Relaxed structures: Fm-3m NiSi2(110) on Fm-3m ScB12(110)

2 cells of NiSi2(110) on 1 of ScB12(110), with [001] along [1-10]; the film is strained by −2.7% and −2.7% in the plane and +2.5% along its normal. The learned potential PET-MAD placed the film on the substrate, for up to three pairs of terminations. DFT then relaxed up to 6 Å on each side of the interface, with the rest of the substrate held and the rest of the film rigid, and the same atoms of each slab alone.

The interface (48 B, 14 Ni, 4 Sc and 28 Si atoms), relaxed in r2SCAN+rVV10:
94
Lattice="5.2314 0 0 0 7.3983 0 0 0 35.84" pbc="T T F"
Sc 0.185 0.001 6.622
B 2.054 3.696 6.623
B 3.661 3.702 6.706
B 4.502 2.266 7.061
B 4.503 5.135 7.06
B 0.916 2.587 7.175
B 0.918 4.817 7.178
B 2.35 0.004 7.297
B 3.625 1.009 7.885
B 3.624 6.394 7.883
B 4.913 3.701 7.992
B 1.843 1.398 8.073
B 1.844 6.004 8.074
B 0.995 0.001 8.937
B 4.506 0.001 8.982
Sc 2.582 3.699 9.124
B 3.522 1.26 9.745
B 5.098 3.701 9.714
B 3.521 6.141 9.744
B 1.77 1.331 9.817
B 1.771 6.068 9.817
B 2.589 0.001 10.643
B 4.347 2.42 10.639
B 0.875 2.504 10.614
B 0.874 4.896 10.616
B 4.345 4.98 10.638
Sc 0.058 0.001 11.368
B 3.388 3.7 11.485
B 1.703 3.7 11.605
B 2.783 0.001 12.345
B 0.752 2.377 12.363
B 0.754 5.023 12.364
B 4.221 2.535 12.467
B 4.222 4.865 12.467
B 1.643 1.105 13.118
B 1.644 6.295 13.118
B 5.209 3.7 13.349
B 3.365 1.35 13.382
B 3.365 6.05 13.381
B 4.424 0.001 13.983
Sc 2.575 3.7 13.986
B 0.904 0.001 14.292
B 1.878 1.434 14.809
B 1.878 5.966 14.81
B 3.612 0.953 15.141
B 4.955 3.7 15.083
B 3.611 6.447 15.14
B 2.205 0.001 15.756
B 1.02 2.741 15.751
B 1.02 4.659 15.751
B 4.548 2.16 15.954
B 4.548 5.241 15.954
Ni 1.96 3.7 17.513
Si 0.72 1.76 17.563
Si 3.406 1.889 17.641
Si 3.406 5.509 17.642
Si 0.72 5.639 17.564
Ni 2.088 0.001 17.789
Si 3.34 3.699 19.441
Si 0.822 3.699 19.495
Si 0.808 -0.001 19.622
Si 3.419 -0.001 19.569
Ni 4.726 1.873 19.603
Ni 4.726 5.524 19.604
Si 0.792 1.862 21.484
Si 3.453 1.85 21.501
Ni 2.134 3.698 21.482
Si 0.792 5.534 21.484
Si 3.453 5.545 21.501
Ni 2.125 7.397 21.543
Ni 4.748 1.847 23.432
Si 0.853 3.697 23.433
Si 3.41 3.698 23.433
Ni 4.748 5.546 23.432
Si 0.853 7.396 23.433
Si 3.41 7.397 23.433
Ni 2.131 -0.001 25.348
Si 0.81 1.85 25.349
Si 3.452 1.85 25.348
Ni 2.131 3.699 25.348
Si 0.81 5.549 25.349
Si 3.452 5.549 25.348
Ni 4.745 1.852 27.183
Ni 4.745 5.551 27.183
Si 0.843 0.003 27.336
Si 3.415 0.003 27.337
Si 0.843 3.702 27.336
Si 3.415 3.703 27.337
Ni 2.127 0.01 29.166
Ni 2.127 3.709 29.166
Si 0.724 1.859 29.277
Si 3.527 1.858 29.272
Si 0.724 5.558 29.277
Si 3.527 5.557 29.272

The slab of Fm-3m ScB12(110) alone (48 B and 4 Sc atoms), relaxed in r2SCAN+rVV10:
52
Lattice="5.2314 0 0 0 7.3983 0 0 0 22.4" pbc="T T F"
Sc 0.185 0.001 6.715
B 2.054 3.696 6.716
B 3.661 3.702 6.799
B 4.502 2.266 7.154
B 4.503 5.135 7.153
B 0.916 2.587 7.268
B 0.918 4.817 7.27
B 2.35 0.004 7.389
B 3.625 1.009 7.978
B 3.624 6.394 7.975
B 4.913 3.701 8.085
B 1.843 1.398 8.166
B 1.844 6.004 8.167
B 0.995 0.001 9.03
B 4.506 0.001 9.075
Sc 2.582 3.699 9.217
B 3.522 1.26 9.838
B 5.098 3.701 9.807
B 3.521 6.141 9.837
B 1.77 1.331 9.91
B 1.771 6.068 9.91
B 2.589 0.001 10.736
B 4.347 2.42 10.731
B 0.875 2.504 10.707
B 0.874 4.896 10.709
B 4.345 4.98 10.731
Sc 0.088 0.001 11.5
B 1.821 3.7 11.682
B 3.552 3.7 11.795
B 4.377 2.253 12.445
B 4.379 5.147 12.443
B 2.403 0.002 12.494
B 0.889 2.553 12.563
B 0.89 4.847 12.564
B 4.849 3.701 13.242
B 3.581 1.003 13.314
B 3.584 6.399 13.312
B 1.762 1.341 13.412
B 1.765 6.058 13.413
Sc 2.606 3.7 14.292
B 4.485 0.001 14.421
B 0.931 0.001 14.51
B 4.855 3.701 14.939
B 1.719 1.503 15.178
B 1.719 5.897 15.178
B 3.507 1.127 15.305
B 3.507 6.274 15.304
B 2.226 0.001 15.676
B 4.548 2.289 15.8
B 4.547 5.112 15.799
B 0.868 2.849 15.883
B 0.868 4.552 15.884

The strained slab of Fm-3m NiSi2(110) alone (14 Ni and 28 Si atoms), relaxed in r2SCAN+rVV10:
42
Lattice="5.2314 0 0 0 7.3983 0 0 0 25.6" pbc="T T F"
Si 0.694 1.842 6.958
Si 3.5 1.843 6.958
Ni 2.097 3.692 7.025
Si 0.694 5.542 6.957
Si 3.5 5.541 6.958
Ni 2.097 7.391 7.025
Si 0.816 3.692 8.872
Si 3.377 3.692 8.872
Si 0.817 7.391 8.872
Si 3.378 7.391 8.872
Ni 4.713 1.842 9.017
Ni 4.713 5.541 9.017
Si 0.768 1.842 10.875
Si 3.426 1.842 10.875
Ni 2.097 3.691 10.858
Si 0.768 5.541 10.875
Si 3.426 5.541 10.875
Ni 2.097 7.39 10.858
Ni 4.713 1.84 12.801
Si 0.819 3.69 12.803
Si 3.376 3.691 12.802
Ni 4.713 5.539 12.801
Si 0.819 7.389 12.803
Si 3.376 7.39 12.802
Si 0.775 1.843 14.718
Si 3.418 1.843 14.717
Ni 2.097 3.692 14.717
Si 0.775 5.542 14.718
Si 3.418 5.542 14.717
Ni 2.097 7.391 14.717
Ni 4.711 1.845 16.553
Ni 4.711 5.544 16.553
Si 0.809 3.695 16.706
Si 3.381 3.696 16.707
Si 0.809 7.394 16.706
Si 3.381 7.395 16.707
Ni 2.093 0.003 18.535
Ni 2.093 3.702 18.535
Si 0.69 1.851 18.646
Si 3.493 1.851 18.642
Si 3.493 5.55 18.642
Si 0.69 5.55 18.646

The interface (48 B, 14 Ni, 4 Sc and 28 Si atoms), relaxed in r2SCAN+rVV10:
94
Lattice="5.2314 0 0 0 7.3983 0 0 0 35.84" pbc="T T F"
B 0.634 2.181 6.823
B 4.293 2.859 6.789
B 4.288 4.542 6.781
B 0.617 5.236 6.809
B 3.065 7.397 6.775
B 1.664 0.948 7.168
B 1.661 6.455 7.165
B 3.457 1.476 7.415
B 3.448 5.918 7.424
B 0.402 3.705 7.476
B 4.25 7.396 8.15
B 0.724 0.001 8.277
Sc 2.587 3.695 8.5
B 1.707 1.2 9.157
B 3.465 1.329 9.178
B 0.18 3.701 9.207
B 3.467 6.071 9.183
B 1.712 6.196 9.151
B 2.7 0 10.029
B 4.352 2.498 10.014
B 4.353 4.901 10.016
B 0.889 2.378 10.057
B 0.89 5.022 10.056
Sc 0 0 10.909
B 1.772 3.699 10.909
B 3.459 3.699 10.909
B 2.648 0 11.717
B 4.368 2.504 11.824
B 4.367 4.893 11.826
B 0.915 2.501 11.853
B 0.915 4.899 11.852
B 1.777 1.284 12.609
B 3.519 1.283 12.588
B 1.776 6.115 12.608
B 3.519 6.115 12.589
B 0.02 3.699 12.816
B 0.862 0 13.349
B 4.413 0 13.352
Sc 2.631 3.699 13.543
B 1.736 1.163 14.367
B 3.528 1.169 14.35
B 1.736 6.236 14.366
B 3.528 6.229 14.351
B 0.01 3.699 14.593
B 2.636 0 15.287
B 0.884 2.287 15.29
B 4.374 2.288 15.289
B 0.884 5.111 15.29
B 4.374 5.11 15.289
Sc 0.017 0 15.708
B 1.767 3.699 15.872
B 3.493 3.699 15.872
Si 1.339 1.916 17.346
Si 3.919 1.915 17.343
Si 1.339 5.48 17.345
Si 3.919 5.481 17.342
Ni 2.63 7.397 17.343
Ni 2.63 3.698 17.78
Ni 0.013 1.841 19.328
Ni 0.013 5.553 19.328
Si 1.369 7.396 19.323
Si 3.887 7.396 19.323
Si 1.31 3.697 19.505
Si 3.947 3.697 19.505
Si 1.288 1.831 21.299
Si 3.968 1.831 21.297
Si 1.288 5.562 21.299
Si 3.968 5.562 21.297
Ni 2.627 7.396 21.343
Ni 2.628 3.696 21.393
Ni 0.012 1.846 23.266
Si 1.349 3.696 23.268
Si 3.906 3.697 23.267
Ni 0.012 5.545 23.266
Si 1.349 7.395 23.268
Si 3.906 7.396 23.267
Si 1.305 1.849 25.183
Si 3.948 1.848 25.182
Ni 2.627 3.698 25.182
Si 1.305 5.548 25.183
Si 3.948 5.548 25.182
Ni 2.627 7.397 25.182
Ni 0.009 1.851 27.018
Ni 0.009 5.55 27.018
Si 1.339 0.002 27.171
Si 3.91 0.002 27.172
Si 1.339 3.701 27.171
Si 3.91 3.702 27.172
Ni 2.623 0.009 29
Ni 2.623 3.708 29
Si 1.22 1.857 29.111
Si 4.023 1.857 29.107
Si 1.22 5.557 29.111
Si 4.023 5.556 29.107

The slab of Fm-3m ScB12(110) alone (48 B and 4 Sc atoms), relaxed in r2SCAN+rVV10:
52
Lattice="5.2314 0 0 0 7.3983 0 0 0 22.4" pbc="T T F"
B 0.634 2.181 6.736
B 4.293 2.859 6.701
B 4.288 4.542 6.693
B 0.617 5.236 6.722
B 3.065 7.397 6.688
B 1.664 0.948 7.081
B 1.661 6.455 7.077
B 3.457 1.476 7.328
B 3.448 5.918 7.337
B 0.402 3.705 7.389
B 4.25 7.396 8.063
B 0.724 0.001 8.19
Sc 2.587 3.695 8.413
B 1.707 1.2 9.07
B 3.465 1.329 9.091
B 0.18 3.701 9.12
B 3.467 6.071 9.096
B 1.712 6.196 9.064
B 2.7 0 9.941
B 4.352 2.498 9.926
B 4.353 4.901 9.929
B 0.889 2.378 9.97
B 0.89 5.022 9.969
Sc 0 0 10.822
B 1.772 3.699 10.822
B 3.459 3.699 10.822
B 2.683 0.002 11.661
B 0.931 2.402 11.736
B 4.395 2.486 11.721
B 4.395 4.912 11.721
B 0.932 4.996 11.736
B 3.512 1.292 12.533
B 3.513 6.11 12.529
B 1.745 1.227 12.64
B 0.151 3.699 12.609
B 1.747 6.172 12.641
Sc 2.611 3.702 13.223
B 0.732 -0.001 13.431
B 4.262 0 13.561
B 3.367 1.414 14.257
B 0.326 3.699 14.317
B 3.367 5.982 14.253
B 1.634 0.978 14.534
B 1.633 6.416 14.534
B 4.323 2.703 15.079
B 4.314 4.689 15.058
B 2.947 7.396 15.178
B 0.711 2.274 15.315
B 0.7 5.121 15.319
B 1.53 3.704 15.675
B 3.112 3.669 15.699
Sc 5.101 7.395 15.866
